Relaxed crystal structures

BiCdO2I (Cmcm), relaxed in r2SCAN:
{"group": "Cmcm", "cell": {"a": 5.787, "b": 13.238, "c": 5.55}, "sites": [["Bi", "4c", 0, 0.0839, 0.25], ["Cd", "4c", 0, 0.428, 0.25], ["I", "4c", 0, 0.7336, 0.25], ["O", "8e", 0.234, 0, 0]]}

TlBiO3 (Pna21), relaxed in r2SCAN:
{"group": "Pna2_1", "cell": {"a": 6.069, "b": 5.704, "c": 8.855}, "sites": [["Bi", "4a", 0.0646, 0.003, 0], ["Tl", "4a", 0.0009, 0.5056, 0.2257], ["O", "4a", 0.064, 0.6263, 0.4596], ["O", "4a", 0.1477, 0.1504, 0.2173], ["O", "4a", 0.2101, 0.2025, 0.6255]]}

TlBi2GaO6 (Pcc2), relaxed in r2SCAN:
{"group": "Pcc2", "cell": {"a": 5.558, "b": 5.337, "c": 10.29}, "sites": [["Bi", "2a", 0, 0, 0.106], ["Bi", "2c", 0.5, 0, 0.3885], ["Tl", "2b", 0, 0.5, 0.3524], ["Ga", "2d", 0.5, 0.5, 0.1262], ["O", "4e", 0.7215, 0.334, 0.2325], ["O", "4e", 0.8267, 0.2063, 0.9541], ["O", "4e", 0.67, 0.7532, 0.0393]]}

Bi2CdGeO6 (Pc), relaxed in r2SCANh:
{"group": "Pc", "cell": {"a": 5.229, "b": 5.548, "c": 10.328, "beta": 90.99}, "sites": [["Cd", "2a", 0, 0.024, 0], ["Bi", "2a", 0.4725, 0.5042, 0.0305], ["Bi", "2a", 0.4932, 0.0036, 0.7452], ["Ge", "2a", 0.9889, 0.4797, 0.2738], ["O", "2a", 0.1488, 0.3363, 0.888], ["O", "2a", 0.2183, 0.3314, 0.1742], ["O", "2a", 0.2593, 0.1941, 0.61], ["O", "2a", 0.6533, 0.1533, 0.0833], ["O", "2a", 0.7377, 0.3514, 0.7003], ["O", "2a", 0.8482, 0.2378, 0.3552]]}

TlBaBiTeO6 (F-43m), relaxed in r2SCAN:
{"group": "F-43m", "cell": {"a": 8.514}, "sites": [["Tl", "4a", 0, 0, 0], ["Ba", "4b", 0.5, 0.5, 0.5], ["Bi", "4c", 0.25, 0.25, 0.25], ["Te", "4d", 0.75, 0.75, 0.75], ["O", "24g", 0.522, 0.25, 0.25]]}

BaPbBiSbO6 (R3), relaxed in r2SCAN:
{"group": "R3", "cell": {"a": 5.955, "c": 15.507}, "sites": [["Bi", "3a", 0, 0, 0.01], ["Sb", "3a", 0, 0, 0.4952], ["Ba", "3a", 0, 0, 0.2568], ["Pb", "3a", 0, 0, 0.7858], ["O", "9b", 0.2242, 0.3582, 0.0844], ["O", "9b", 0.7912, 0.6589, 0.8954]]}

BaPbBiSbO6 (Pmn21), relaxed in r2SCAN:
{"group": "Pmn2_1", "cell": {"a": 5.935, "b": 8.575, "c": 6.304}, "sites": [["Ba", "2a", 0, 0.0021, 0], ["Pb", "2a", 0, 0.4576, 0.0779], ["Bi", "2a", 0, 0.2485, 0.5245], ["Sb", "2a", 0, 0.7553, 0.4829], ["O", "2a", 0, 0.5267, 0.4332], ["O", "2a", 0, 0.9885, 0.5121], ["O", "4b", 0.2329, 0.783, 0.2551], ["O", "4b", 0.2495, 0.2573, 0.1913]]}

BaPbBiSbO6 (P21), relaxed in r2SCAN:
{"group": "P2_1", "cell": {"a": 6.129, "b": 6.024, "c": 8.639, "beta": 96.01}, "sites": [["Ba", "2a", 0.2443, 0, 0.0021], ["Pb", "2a", 0.1689, 0.9355, 0.5223], ["Bi", "2a", 0.2962, 0.5004, 0.252], ["Sb", "2a", 0.2271, 0.5063, 0.7684], ["O", "2a", 0.0127, 0.7689, 0.7454], ["O", "2a", 0.0271, 0.7972, 0.2624], ["O", "2a", 0.2004, 0.5089, 0.9997], ["O", "2a", 0.2034, 0.5313, 0.5357], ["O", "2a", 0.4434, 0.2661, 0.7963], ["O", "2a", 0.4627, 0.733, 0.7985]]}

TlBaBiTeO6 (P4/nmm), relaxed in r2SCAN:
{"group": "P4/nmm", "origin": 2, "cell": {"a": 6.003, "c": 8.564}, "sites": [["Tl", "2a", 0.75, 0.25, 0], ["Ba", "2b", 0.75, 0.25, 0.5], ["Bi", "2c", 0.25, 0.25, 0.2374], ["Te", "2c", 0.25, 0.25, 0.738], ["O", "2c", 0.25, 0.25, 0.5069], ["O", "2c", 0.25, 0.25, 0.961], ["O", "8j", 0.0215, 0.0215, 0.7266]]}

RbPbBiTeO6 (Pmn21), relaxed in r2SCAN:
{"group": "Pmn2_1", "cell": {"a": 5.931, "b": 8.497, "c": 6.106}, "sites": [["Rb", "2a", 0, 0.0002, 0], ["Pb", "2a", 0, 0.5146, 0.0532], ["Bi", "2a", 0, 0.7559, 0.5112], ["Te", "2a", 0, 0.2615, 0.4909], ["O", "2a", 0, 0.0383, 0.5022], ["O", "2a", 0, 0.4932, 0.4554], ["O", "4b", 0.2274, 0.2658, 0.2571], ["O", "4b", 0.2379, 0.2815, 0.7031]]}

KPbBiTeO6 (P21), relaxed in r2SCANh:
{"group": "P2_1", "cell": {"a": 5.849, "b": 6.081, "c": 8.426, "beta": 89.75}, "sites": [["K", "2a", 0.2495, 0, 0.0028], ["Pb", "2a", 0.2523, 0.9432, 0.4803], ["Bi", "2a", 0.2485, 0.4854, 0.2386], ["Te", "2a", 0.2483, 0.5075, 0.7438], ["O", "2a", 0.0421, 0.7568, 0.7627], ["O", "2a", 0.009, 0.8132, 0.2615], ["O", "2a", 0.2722, 0.4863, 0.9681], ["O", "2a", 0.2184, 0.5458, 0.514], ["O", "2a", 0.4689, 0.2799, 0.7101], ["O", "2a", 0.4984, 0.7179, 0.7313]]}

KPbBiTeO6 (P21), relaxed in r2SCAN:
{"group": "P2_1", "cell": {"a": 5.873, "b": 6.043, "c": 8.449, "beta": 89.7}, "sites": [["K", "2a", 0.2477, 0, 0.0013], ["Pb", "2a", 0.25, 0.9437, 0.4862], ["Bi", "2a", 0.2499, 0.4833, 0.2396], ["Te", "2a", 0.247, 0.4985, 0.7431], ["O", "2a", 0.0485, 0.7563, 0.7638], ["O", "2a", 0.0154, 0.8071, 0.2543], ["O", "2a", 0.2815, 0.4807, 0.9672], ["O", "2a", 0.2023, 0.5326, 0.5128], ["O", "2a", 0.4584, 0.2607, 0.705], ["O", "2a", 0.5024, 0.7036, 0.7202]]}

KPbBiTeO6 (P2), relaxed in r2SCAN:
{"group": "P2", "cell": {"a": 5.96, "b": 6.014, "c": 8.359, "beta": 90.38}, "sites": [["K", "2e", 0.0032, 0, 0.75], ["Pb", "2e", 0.4935, 0.559, 0.746], ["Bi", "1a", 0, 0.4853, 0], ["Bi", "1d", 0.5, 0.0386, 0.5], ["Te", "1b", 0, 0.5085, 0.5], ["Te", "1c", 0.5, 0.9913, 0], ["O", "2e", 0.0641, 0.5151, 0.2735], ["O", "2e", 0.2239, 0.2795, 0.5343], ["O", "2e", 0.2382, 0.7263, 0.5331], ["O", "2e", 0.2723, 0.2091, 0.9748], ["O", "2e", 0.2815, 0.7465, 0.9693], ["O", "2e", 0.4491, 0.9582, 0.2292]]}

KPbBiTeO6 (R3), relaxed in r2SCAN:
{"group": "R3", "cell": {"a": 5.921, "c": 16.005}, "sites": [["Te", "3a", 0, 0, 0.1667], ["Bi", "3a", 0, 0, 0.8585], ["Pb", "3a", 0, 0, 0.3726], ["K", "3a", 0, 0, 0.6469], ["O", "9b", 0.2592, 0.0047, 0.2432], ["O", "9b", 0.3012, 0.2432, 0.1016]]}

KPbBiTeO6 (R-3), relaxed in r2SCAN:
{"group": "R-3", "cell": {"a": 5.756, "c": 35.68}, "sites": [["Te", "6c", 0, 0, 0.0755], ["Bi", "6c", 0, 0, 0.417], ["K", "6c", 0, 0, 0.6872], ["Pb", "6c", 0, 0, 0.8084], ["O", "18f", 0.7734, 1.0788, 0.1073], ["O", "18f", 0.6789, 0.7906, 0.046]]}

KPbBiTeO6 (R-3), relaxed in r2SCANh:
{"group": "R-3", "cell": {"a": 5.724, "c": 36.174}, "sites": [["Te", "6c", 0, 0, 0.0745], ["Bi", "6c", 0, 0, 0.4155], ["K", "6c", 0, 0, 0.6871], ["Pb", "6c", 0, 0, 0.8061], ["O", "18f", 0.7776, 0.0853, 0.1053], ["O", "18f", 0.6784, 0.7937, 0.0455]]}

KPbBiTeO6 (P1), relaxed in r2SCAN:
{"group": "P1", "cell": {"a": 5.588, "b": 6.631, "c": 8.597, "alpha": 91.67, "beta": 90.42, "gamma": 90.02}, "sites": [["K", "1a", 0, 0, 0], ["K", "1a", 0.4937, 0.993, 0.7655], ["Pb", "1a", 0.0194, 0.4338, 0.7965], ["Pb", "1a", 0.5011, 0.5633, 0.5412], ["Bi", "1a", 0.5201, 0.0899, 0.2976], ["Bi", "1a", 0.9994, 0.5876, 0.2336], ["Te", "1a", 0.0133, 0.9989, 0.5032], ["Te", "1a", 0.511, 0.5039, 0.0243], ["O", "1a", 0.1067, 0.9078, 0.2926], ["O", "1a", 0.1691, 0.7623, 0.5784], ["O", "1a", 0.2135, 0.6585, 0.032], ["O", "1a", 0.3077, 0.1603, 0.4997], ["O", "1a", 0.3331, 0.2794, 0.9452], ["O", "1a", 0.4378, 0.4244, 0.239], ["O", "1a", 0.5801, 0.5951, 0.8201], ["O", "1a", 0.6932, 0.7292, 0.1165], ["O", "1a", 0.7102, 0.853, 0.4715], ["O", "1a", 0.8111, 0.3572, 0.0308], ["O", "1a", 0.8356, 0.2221, 0.4132], ["O", "1a", 0.9492, 0.0924, 0.7084]]}
